Relaxed surfaces of CaPtSi (P213)

Miller indices refer to the conventional cell with roughly a = 6.3 Å. A slab's termination, or an adsorbate's site, needn't be the most stable one. Unless it was free, the lattice is the bulk crystal's, which may come from another functional.

A (110) slab (12 Ca, 12 Pt and 12 Si atoms), relaxed in r2SCAN:
36
Lattice="6.3445 0 0 0 8.9725 0 0 0 28.4599" pbc="T T F"
Ca 0.924 0.304 7.92
Si 4.108 8.284 8.405
Ca 2.236 5.542 8.768
Pt 0.453 3.042 8.999
Pt 5.782 6.951 9.242
Si 5.245 4.725 9.311
Si 2.318 2.248 10.021
Pt 2.693 8.939 10.13
Pt 3.739 3.859 10.843
Ca 5.451 1.181 10.857
Si 1.001 7.497 10.873
Ca 0.844 4.492 12.021
Ca 3.992 6.765 11.969
Ca 2.372 1.102 13.108
Si 4.263 3.759 13.091
Pt 0.523 7.454 13.129
Si 5.297 0.023 13.834
Pt 5.868 2.268 13.823
Pt 2.696 4.461 14.637
Si 2.125 6.706 14.626
Pt 3.695 8.248 15.331
Si 1.09 2.97 15.369
Ca 5.544 5.627 15.352
Ca 4.016 2.237 16.439
Ca 0.82 8.937 16.491
Pt 0.567 2.87 17.617
Ca 2.278 5.549 17.602
Si 4.173 8.205 17.587
Pt 5.866 6.763 18.33
Si 5.491 4.482 18.439
Si 2.073 2.004 19.148
Pt 2.609 8.751 19.218
Pt 3.626 3.688 19.461
Ca 5.408 1.187 19.692
Si 0.936 7.418 20.055
Ca 4.096 6.425 20.54

A (110) slab (12 Ca, 12 Pt and 12 Si atoms), relaxed in r2SCAN with the first 12 atoms held:
36
Lattice="6.3445 0 0 0 8.9725 0 0 0 27.3665" pbc="T T F"
Pt 0.504 2.956 11.996
Ca 2.373 5.598 11.996
Si 4.233 8.229 11.996
Si 5.284 4.486 12.739
Pt 5.84 6.729 12.709
Pt 2.668 0 13.526
Si 2.111 2.243 13.496
Ca 5.545 1.131 14.239
Pt 3.677 3.773 14.239
Si 1.061 7.472 14.239
Ca 0.8 4.486 15.37
Ca 3.972 6.729 15.352
Si 4.013 3.821 7.481
Ca 2.163 1.032 7.63
Pt 5.855 2.651 8.037
Si 5.26 0.492 8.203
Pt 0.362 7.681 8.268
Si 2.385 6.851 8.909
Pt 2.498 4.565 8.955
Ca 5.443 5.582 9.73
Pt 3.883 8.397 9.711
Si 0.981 3.008 9.763
Ca 3.957 2.322 10.805
Ca 0.86 8.939 10.925
Ca 2.384 1.13 16.441
Si 4.192 3.787 16.489
Pt 0.584 7.43 16.522
Si 5.31 0.006 17.181
Pt 5.841 2.281 17.202
Pt 2.612 4.498 18.039
Si 2.188 6.767 18.112
Ca 5.505 5.686 18.535
Pt 3.755 8.342 18.742
Si 1.02 2.99 18.843
Ca 4.015 2.237 19.441
Ca 0.813 0.054 19.538

A (210) slab (16 Ca, 16 Pt and 16 Si atoms), relaxed in r2SCAN:
48
Lattice="6.3445 0 0 0 14.1867 0 0 0 25.9183" pbc="T T F"
Si 0.852 5.497 8.151
Pt 0.559 10.405 8.345
Pt 2.369 7.228 8.45
Si 5.473 12.198 8.433
Ca 0.844 2.482 8.544
Ca 2.349 12.955 8.468
Si 2.613 9.476 8.653
Si 4.06 1.646 9.002
Ca 5.472 8.026 9.097
Ca 3.845 4.722 9.205
Pt 5.746 0.085 9.286
Pt 4.106 10.816 9.736
Pt 0.417 4.949 10.36
Pt 2.591 1.687 10.802
Si 0.972 0.022 10.998
Ca 0.915 10.958 11.191
Ca 2.356 7.394 11.313
Si 2.015 3.789 11.613
Si 5.3 6.167 11.687
Ca 4.003 13.187 11.802
Ca 5.448 2.513 11.886
Si 4.287 9.957 11.886
Pt 5.87 8.309 12.345
Pt 3.656 4.959 12.777
Pt 0.484 13.484 13.141
Pt 2.698 10.134 13.573
Ca 2.276 1.743 14.032
Si 1.115 8.486 14.033
Ca 0.83 5.256 14.116
Si 2.127 12.276 14.232
Si 5.187 0.467 14.305
Ca 5.528 11.048 14.606
Ca 4.087 7.485 14.727
Si 4.145 4.234 14.92
Pt 5.763 2.569 15.117
Pt 3.589 13.493 15.558
Pt 0.934 7.627 16.182
Pt 2.574 4.171 16.632
Ca 0.673 13.721 16.714
Ca 2.3 10.417 16.822
Si 0.888 2.61 16.916
Si 5.785 8.967 17.265
Ca 4.016 1.774 17.374
Ca 5.521 5.488 17.45
Si 2.301 6.244 17.485
Pt 5.541 11.214 17.469
Pt 3.731 8.038 17.574
Si 4.024 12.945 17.767

A (100) slab (8 Ca, 8 Pt and 8 Si atoms), relaxed in r2SCAN:
24
Lattice="6.3445 0 0 0 6.3445 0 0 0 26.7003" pbc="T T F"
Si 1.495 2.248 7.839
Ca 2.118 5.577 8.067
Pt 6.03 0.955 8.48
Si 5.313 5.238 9.138
Pt 0.516 3.56 9.499
Ca 3.898 2.506 9.587
Pt 3.681 5.883 10.656
Ca 0.775 0.884 11.135
Si 1.995 4.333 11.159
Si 4.154 1.081 12.354
Ca 5.522 4.031 12.557
Pt 2.563 2.725 12.765
Pt 5.735 0.448 13.936
Ca 2.35 5.486 14.143
Si 0.982 2.091 14.346
Si 5.167 5.183 15.542
Ca 3.948 2.289 15.565
Pt 0.509 3.634 16.045
Ca 0.726 0.666 17.113
Pt 3.688 5.957 17.201
Si 2.14 4.279 17.562
Pt 2.858 2.217 18.221
Ca 5.291 3.939 18.633
Si 4.668 0.924 18.861

A (211) slab (16 Ca, 16 Pt and 16 Si atoms), relaxed in r2SCAN with the first 20 atoms held:
48
Lattice="8.9725 0 0 0 10.989 0 0 0 25.6108" pbc="T T F"
Si 6.729 1.826 10.983
Ca 6.729 5.048 10.983
Pt 6.729 8.284 10.983
Ca 4.486 10.527 10.994
Pt 1.53 9.449 11.395
Pt 0 2.123 11.455
Ca 3.355 6.864 11.626
Si 0.743 4.275 11.849
Pt 5.199 2.123 12.69
Ca 7.86 10.527 12.921
Si 4.486 4.275 13.136
Si 5.986 7.938 13.145
Ca 2.243 1.385 13.574
Pt 2.243 4.621 13.574
Ca 0 6.864 13.584
Si 2.243 9.152 13.574
Pt 6.016 5.786 13.985
Pt 4.486 9.449 14.045
Ca 7.842 3.201 14.216
Si 5.229 0.612 14.44
Si 4.063 0.927 7.671
Si 5.797 4.057 8.128
Pt 1.887 0.907 8.371
Si 2.271 5.545 8.45
Pt 5.222 10.022 8.353
Ca 8.902 3.181 8.531
Ca 2.464 8.805 8.466
Pt 5.887 1.894 8.784
Pt 4.491 5.788 8.798
Si 5.379 7.865 9.158
Ca 7.959 10.549 9.155
Pt 0.707 5.765 10.074
Ca 3.389 3.173 10.262
Si 0.016 7.918 10.529
Si 1.509 0.61 10.578
Pt 0.727 9.449 15.315
Ca 3.446 6.841 15.365
Si 1.497 4.434 15.764
Si 8.921 0.536 16.042
Ca 4.487 3.229 16.024
Ca 6.911 8.754 16.055
Pt 6.679 1.032 16.155
Si 6.643 5.546 16.232
Pt 1.548 2.182 16.299
Pt 8.913 5.907 16.591
Ca 3.097 10.605 16.607
Si 0.995 7.901 17.007
Ca 8.21 3.176 17.698

A (201) slab (16 Ca, 16 Pt and 16 Si atoms), relaxed in r2SCAN with the first 22 atoms held:
48
Lattice="6.3445 0 0 0 14.1867 0 0 0 25.8995" pbc="T T F"
Si 2.111 8.986 10.826
Pt 3.677 10.673 11.047
Ca 2.373 3.183 11.179
Ca 3.972 13.829 11.167
Pt 5.84 4.482 11.498
Pt 2.668 6.868 11.564
Ca 5.545 8.166 11.883
Ca 0.8 11.707 11.895
Pt 0.504 0.677 12.015
Si 5.284 2.363 12.236
Si 1.061 5.67 12.715
Si 4.233 11.354 13.185
Si 2.111 0.474 13.664
Pt 3.677 2.161 13.885
Ca 3.972 5.317 14.005
Ca 2.373 8.858 14.017
Pt 5.84 10.156 14.336
Pt 2.668 12.542 14.401
Ca 0.8 3.195 14.732
Ca 5.545 13.841 14.72
Pt 0.504 6.351 14.852
Si 5.284 8.038 15.073
Si 4.07 14.14 7.733
Si 2.112 3.414 8.017
Pt 3.603 5.126 8.295
Ca 3.902 8.155 8.494
Ca 2.193 11.703 8.489
Pt 2.509 1.264 8.683
Pt 5.714 12.957 8.735
Ca 5.486 2.537 8.963
Ca 0.84 6.08 9.136
Pt 0.506 9.13 9.204
Si 5.249 10.782 9.32
Si 0.965 0.001 9.86
Si 4.297 5.727 10.353
Si 1.125 11.297 15.546
Si 4.137 2.836 16.039
Si 2.077 6.242 16.579
Pt 3.678 7.894 16.695
Ca 4.012 10.944 16.763
Ca 2.313 0.301 16.936
Pt 5.681 1.573 17.216
Pt 2.542 4.067 17.164
Ca 5.365 5.321 17.41
Ca 0.73 8.869 17.406
Pt 0.43 11.899 17.604
Si 5.285 13.61 17.882
Si 0.898 2.884 18.167

A (520) slab (36 Ca, 36 Pt and 36 Si atoms), relaxed in r2SCAN with the first 40 atoms held:
108
Lattice="6.3445 0 0 0 34.1661 0 0 0 26.8286" pbc="T T F"
Pt 2.668 0.87 11.286
Si 1.061 33.376 11.351
Si 4.233 29.065 11.943
Pt 5.84 27.405 12.008
Si 2.111 2.943 12.142
Ca 2.373 6.618 12.085
Ca 3.972 32.255 12.08
Pt 0.504 18.328 12.223
Pt 3.677 24.085 12.25
Si 5.284 5.304 12.33
Ca 5.545 1.629 12.387
Ca 0.8 10.158 12.392
Si 1.061 13.348 12.529
Pt 2.668 15.008 12.464
Si 4.233 9.037 13.122
Pt 5.84 7.377 13.186
Ca 3.972 12.227 13.258
Si 2.111 17.081 13.32
Ca 2.373 20.756 13.263
Pt 3.677 4.057 13.428
Pt 0.504 32.465 13.401
Si 5.284 19.441 13.508
Ca 5.545 15.766 13.565
Ca 0.8 24.295 13.57
Pt 2.668 29.145 13.642
Si 1.061 27.486 13.707
Si 4.233 23.174 14.3
Ca 2.373 0.728 14.441
Pt 5.84 21.515 14.364
Ca 3.972 26.365 14.437
Si 2.111 31.219 14.499
Pt 0.504 12.437 14.579
Pt 3.677 18.195 14.606
Ca 0.8 4.267 14.748
Ca 5.545 29.904 14.743
Si 5.284 33.579 14.686
Pt 2.668 9.117 14.82
Si 1.061 7.457 14.885
Pt 5.84 1.486 15.543
Si 4.233 3.146 15.478
Si 0.895 24.898 7.804
Pt 2.474 26.553 8.031
Pt 0.52 29.846 8.218
Si 2.514 28.784 8.527
Ca 3.809 23.934 8.691
Ca 2.298 32.299 8.695
Ca 5.464 27.389 8.765
Si 5.383 31.494 8.795
Si 0.915 4.898 8.855
Ca 0.906 1.838 9.08
Pt 2.43 6.612 9.224
Si 4.107 0.942 9.449
Pt 0.541 9.848 9.39
Si 2.559 8.834 9.689
Pt 5.792 33.538 9.673
Ca 3.904 4.036 9.805
Ca 5.494 7.399 9.93
Si 5.389 11.495 9.933
Ca 2.318 12.309 9.876
Pt 0.374 24.091 9.867
Pt 3.919 30.022 9.857
Si 1.121 19.127 10.135
Ca 0.936 16.016 10.285
Pt 2.595 20.878 10.289
Si 4.133 15.106 10.643
Pt 5.809 13.52 10.848
Ca 2.368 26.573 10.925
Pt 0.469 4.165 11.009
Pt 3.949 10.036 11.048
Ca 3.967 18.176 10.998
Si 2.063 22.977 11.006
Ca 5.504 21.59 11.193
Si 5.294 25.336 11.177
Ca 0.865 30.106 11.198
Ca 4.037 6.416 15.631
Ca 2.332 14.932 15.635
Si 2.122 11.187 15.652
Si 5.235 13.545 15.822
Ca 0.794 18.346 15.831
Pt 0.777 26.486 15.78
Pt 3.641 32.357 15.819
Ca 5.54 9.949 15.903
Pt 2.637 23.003 15.981
Si 0.961 21.417 16.186
Pt 5.767 15.645 16.54
Ca 4.109 20.506 16.544
Si 4.293 17.395 16.694
Si 2.217 25.027 16.896
Ca 2.322 29.124 16.898
Pt 0.747 6.5 16.972
Pt 3.546 12.432 16.962
Ca 5.49 24.214 16.952
Ca 0.732 32.487 17.023
Si 5.731 27.689 17.139
Pt 2.62 2.984 17.155
Si 0.935 1.415 17.38
Pt 3.713 26.674 17.438
Pt 5.603 29.91 17.604
Ca 4.078 0.519 17.749
Si 2.211 5.029 18.034
Si 4.088 31.625 17.973
Ca 5.47 4.223 18.134
Ca 2.291 9.133 18.064
Ca 0.637 12.589 18.138
Si 5.686 7.738 18.302
Pt 3.692 6.677 18.61
Pt 5.647 9.969 18.798
Si 4.068 11.625 19.024

A (111) slab (12 Ca, 12 Pt and 12 Si atoms), relaxed in r2SCAN with the first 12 atoms held:
36
Lattice="8.9725 0 0 4.4862 7.7704 0 0 0 24.9348" pbc="T T F"
Si 10.473 3.456 11.173
Si 6.729 4.743 11.173
Si 9.715 7.341 11.173
Pt 8.972 5.18 11.519
Ca 4.486 2.59 11.946
Si 0 0 12.386
Pt 6.729 0.471 12.683
Pt 1.53 1.707 12.683
Pt 5.199 5.592 12.683
Ca 7.86 3.232 13.762
Ca 11.216 5.191 13.762
Ca 7.842 7.117 13.762
Si 9.825 2.078 7.581
Si 5.86 5.993 7.581
Si 11.232 7.47 7.581
Pt 0 0 7.729
Ca 8.972 5.18 8.375
Si 4.486 2.59 8.671
Pt 5.173 0.41 9.023
Pt 2.255 3.086 9.023
Pt 6.031 4.275 9.023
Ca 2.232 0.102 10.026
Ca 7.768 1.882 10.026
Ca 3.458 5.786 10.026
Si 6.048 0.911 14.857
Si 2.251 2.077 14.857
Si 5.16 4.782 14.857
Pt 4.486 2.59 15.24
Ca 0 0 15.475
Pt 9.679 2.986 16.302
Pt 6.719 5.666 16.302
Pt 10.519 6.889 16.302
Si 8.972 5.18 16.537
Ca 3.472 0.385 17.164
Ca 6.903 2.814 17.164
Ca 3.084 4.571 17.164

A (502) slab (36 Ca, 36 Pt and 36 Si atoms), relaxed in r2SCAN with the first 48 atoms held:
108
Lattice="6.3445 0 0 0 34.1661 0 0 0 25.9104" pbc="T T F"
Pt 0.504 7.135 10.907
Ca 0.8 3.98 11.049
Si 5.284 8.834 10.987
Ca 2.373 29.592 11.044
Pt 2.668 33.296 11.121
Si 1.061 12.17 11.19
Si 4.233 17.873 11.186
Ca 5.545 0.45 11.332
Ca 3.972 26.063 11.327
Pt 5.84 30.913 11.255
Si 2.111 21.208 11.389
Pt 3.677 22.907 11.469
Pt 0.504 27.164 12.085
Ca 2.373 15.454 12.223
Ca 0.8 24.008 12.228
Si 5.284 28.863 12.165
Pt 2.668 19.158 12.3
Si 4.233 3.735 12.364
Pt 5.84 16.775 12.433
Si 1.061 32.198 12.368
Ca 3.972 11.925 12.505
Ca 5.545 20.479 12.51
Si 2.111 7.071 12.567
Pt 3.677 8.77 12.647
Pt 0.504 13.026 13.263
Si 5.284 14.725 13.344
Ca 2.373 1.317 13.401
Ca 0.8 9.871 13.406
Pt 2.668 5.021 13.478
Si 1.061 18.061 13.546
Si 4.233 23.764 13.542
Pt 5.84 2.637 13.611
Ca 5.545 6.341 13.688
Si 2.111 27.099 13.745
Ca 3.972 31.953 13.683
Pt 3.677 28.798 13.825
Pt 0.504 33.055 14.441
Si 5.284 0.587 14.522
Ca 2.373 21.345 14.579
Ca 0.8 29.899 14.584
Si 1.061 3.923 14.724
Si 4.233 9.626 14.721
Pt 2.668 25.049 14.656
Pt 5.84 22.666 14.789
Si 2.111 12.961 14.923
Ca 3.972 17.816 14.861
Ca 5.545 26.37 14.866
Pt 3.677 14.66 15.003
Ca 2.13 3.559 7.797
Ca 3.834 0.075 7.909
Si 4.074 26.065 7.878
Si 2.097 29.526 7.872
Pt 3.596 31.247 8.023
Si 5.253 2.665 8.271
Pt 0.605 1.116 8.588
Pt 5.93 4.834 8.711
Pt 2.511 27.444 8.724
Ca 2.196 23.712 8.842
Ca 0.823 32.249 8.761
Si 1.313 6.373 8.855
Ca 5.481 28.744 8.887
Si 4.111 11.954 9.029
Si 2.094 15.416 9.02
Pt 5.714 24.969 8.981
Ca 3.875 20.17 9.134
Pt 3.574 17.15 9.166
Si 5.247 22.848 9.738
Pt 0.506 21.194 9.764
Ca 2.209 9.543 9.89
Pt 2.547 13.342 9.865
Ca 0.81 18.157 9.929
Si 0.956 26.299 9.997
Si 4.291 32.056 10.011
Ca 5.491 14.613 10.068
Si 2.228 1.231 10.217
Pt 3.824 2.954 10.159
Pt 5.766 10.916 10.163
Ca 3.924 6.096 10.327
Ca 0.751 15.699 15.583
Pt 2.594 10.88 15.748
Si 5.401 20.564 15.694
Ca 2.319 7.182 15.843
Pt 0.652 18.841 15.751
Si 1.119 23.906 15.9
Si 4.128 29.663 15.913
Ca 3.982 3.639 15.981
Pt 5.72 8.453 16.045
Ca 5.381 12.253 16.02
Pt 3.678 0.601 16.147
Si 2.075 33.114 16.172
Pt 0.402 4.645 16.745
Ca 0.702 1.626 16.776
Si 5.266 6.38 16.891
Si 0.938 9.841 16.881
Pt 2.541 30.993 16.929
Ca 2.308 27.218 17.023
Si 4.485 15.422 17.055
Ca 3.995 23.712 17.149
Ca 5.368 32.25 17.069
Pt 2.758 16.962 17.199
Pt 5.683 28.518 17.187
Pt 3.777 20.679 17.322
Si 2.081 19.131 17.639
Pt 0.423 24.715 17.887
Ca 0.662 21.721 18.001
Si 5.269 26.436 18.038
Si 0.901 29.897 18.033
Ca 5.303 18.237 18.114

A (221) slab (20 Ca, 20 Pt and 20 Si atoms), relaxed in r2SCAN with the first 19 atoms held:
60
Lattice="8.9725 0 0 4.4862 13.4587 0 0 0 25.4868" pbc="T T F"
Pt 2.243 4.521 10.911
Ca 3.374 7.471 11.198
Pt 5.199 1.971 11.632
Ca 8.972 12.34 11.74
Si 9.715 9.225 11.818
Ca 7.842 3.732 12.255
Si 6.729 6.725 12.525
Pt 8.972 7.239 12.738
Pt 6.016 11.691 12.69
Ca 2.243 1.879 12.779
Si 10.473 5.486 12.875
Si 4.486 9.968 12.869
Pt 11.216 10.502 13.026
Ca 12.347 13.452 13.313
Pt 5.199 7.953 13.747
Si 5.229 1.748 13.933
Ca 4.486 4.863 13.854
Ca 7.842 9.714 14.37
Si 6.729 12.706 14.64
Si 5.299 10.557 7.803
Ca 8.845 0.195 7.881
Ca 3.263 5.405 8.283
Si 11.11 8.173 8.399
Pt 4.418 8.585 8.449
Pt 10.46 13.396 8.522
Si 5.958 6.9 8.589
Si 9.014 11.572 8.559
Ca 6.777 3.315 8.811
Pt 6.741 12.011 8.773
Ca 3.411 1.419 9.226
Si 9.756 3.344 9.481
Pt 9.664 9.554 9.524
Ca 8.947 6.481 9.825
Ca 12.135 11.07 10.071
Si 6.798 0.773 10.456
Pt 9.058 1.356 10.531
Pt 6.045 5.686 10.545
Ca 6.695 9.395 10.575
Si 4.482 3.976 10.753
Si 5.96 12.94 10.753
Ca 11.25 8.014 14.552
Pt 1.462 4.334 14.88
Pt 8.942 13.263 14.893
Si 10.513 11.575 14.98
Pt 6.816 2.965 15.073
Si 9.066 2.482 15.235
Ca 7.787 5.964 15.609
Pt 0.722 0.378 15.889
Ca 4.526 10.717 15.908
Si 5.096 7.77 16.177
Ca 3.111 2.288 16.365
Si 2.37 5.48 16.629
Ca 6.867 0.529 16.826
Pt 4.642 5.601 16.935
Pt 7.193 8.673 16.89
Pt 10.756 10.495 16.948
Si 5.829 3.675 17.023
Pt 2.671 7.699 17.196
Ca 8.078 11.481 17.329
Si 9.479 8.609 17.374
